Relaxed surfaces of Ti2Ta2C3 (C2/m)

Miller indices refer to the conventional cell with roughly a = 10.4 Å, b = 3.1 Å, c = 5.3 Å, beta = 101.6°. A slab's termination, or an adsorbate's site, needn't be the most stable one. Unless it was free, the lattice is the bulk crystal's, which may come from another functional.

A (001) slab (6 C, 4 Ta and 4 Ti atoms), relaxed in r2SCAN:
14
Lattice="3.1168 0 0 1.5584 5.185 0 0 0 23.9373" pbc="T T F"
Ti 3.117 2.073 7.587
C 1.558 3.366 8.002
Ta 3.117 4.801 8.74
C 3.117 1.044 9.36
Ta 1.559 2.428 10.068
C 3.117 3.923 10.668
Ti 3.117 0.034 11.256
Ti 3.117 3.205 12.682
C 1.558 4.501 13.27
Ta 1.558 0.811 13.869
C 3.117 2.195 14.577
Ta 1.559 3.623 15.197
C 3.117 5.058 15.935
Ti 3.117 1.166 16.351

A (001) slab with H added as an adsorbate (18 C, 1 H, 12 Ta and 12 Ti atoms), relaxed in r2SCAN with the first 21 atoms held:
43
Lattice="4.6752 5.185 0 -4.6752 5.185 0 0 0 23.9373" pbc="T T F"
Ti 0 2.073 6.337
Ti -1.559 7.258 6.337
Ti 1.558 7.258 6.337
C -1.559 3.366 6.752
C 1.558 3.366 6.752
C 0 8.551 6.752
Ta -3.117 4.801 7.49
Ta 0 4.801 7.49
Ta 3.117 4.801 7.49
C 0 1.044 8.11
C -1.558 6.229 8.11
C 1.558 6.229 8.11
Ta -1.558 2.428 8.818
Ta 1.559 2.428 8.818
Ta 0 7.612 8.818
C -3.117 3.923 9.418
C 0 3.923 9.418
C 3.117 3.923 9.418
Ti 0 0.034 10.006
Ti -1.558 5.219 10.006
Ti 1.558 5.219 10.006
Ti -0.003 3.204 11.434
Ti -1.558 8.389 11.43
Ti 1.561 8.389 11.434
C -1.559 4.519 12.002
C 1.557 4.497 12.019
C 0.001 9.682 12.02
Ta -3.116 5.985 12.632
Ta -0.001 5.985 12.632
Ta 3.117 5.997 12.607
C 0 2.191 13.328
C -1.559 7.377 13.327
C 1.558 7.376 13.328
Ta 1.557 3.622 13.946
Ta 0.001 8.807 13.945
Ta -1.559 3.631 13.954
C 3.117 5.04 14.678
C -3.108 5.054 14.696
C -0.009 5.053 14.696
Ti -0.019 1.165 15.092
Ti 1.577 6.349 15.092
Ti -1.558 6.354 15.107
H -1.559 2.369 15.644

A (001) slab with N added as an adsorbate (18 C, 1 N, 12 Ta and 12 Ti atoms), relaxed in r2SCAN with the first 21 atoms held:
43
Lattice="4.6752 5.185 0 -4.6752 5.185 0 0 0 23.9373" pbc="T T F"
Ti 0 2.073 6.337
Ti -1.559 7.258 6.337
Ti 1.558 7.258 6.337
C -1.559 3.366 6.752
C 1.558 3.366 6.752
C 0 8.551 6.752
Ta -3.117 4.801 7.49
Ta 0 4.801 7.49
Ta 3.117 4.801 7.49
C 0 1.044 8.11
C -1.558 6.229 8.11
C 1.558 6.229 8.11
Ta -1.558 2.428 8.818
Ta 1.559 2.428 8.818
Ta 0 7.612 8.818
C -3.117 3.923 9.418
C 0 3.923 9.418
C 3.117 3.923 9.418
Ti 0 0.034 10.006
Ti -1.558 5.219 10.006
Ti 1.558 5.219 10.006
Ti 0.025 3.221 11.445
Ti -1.583 8.406 11.445
Ti 1.558 8.378 11.427
C -1.554 4.502 12.018
C 1.558 4.518 12.028
C -0.005 9.687 12.018
Ta -3.117 6.002 12.575
Ta 0.021 5.987 12.649
Ta 3.095 5.987 12.649
C -0.001 2.197 13.33
C -1.558 7.382 13.33
C 1.558 7.388 13.351
Ta -1.55 3.651 13.926
Ta -0.009 8.836 13.926
Ta 1.558 3.564 14.118
C -3.117 5.028 14.618
C 0.018 5.081 14.691
C 3.098 5.081 14.691
Ti 0.126 1.222 15.142
Ti 1.558 6.336 15.133
Ti -1.685 6.407 15.142
N 1.558 2.337 15.778
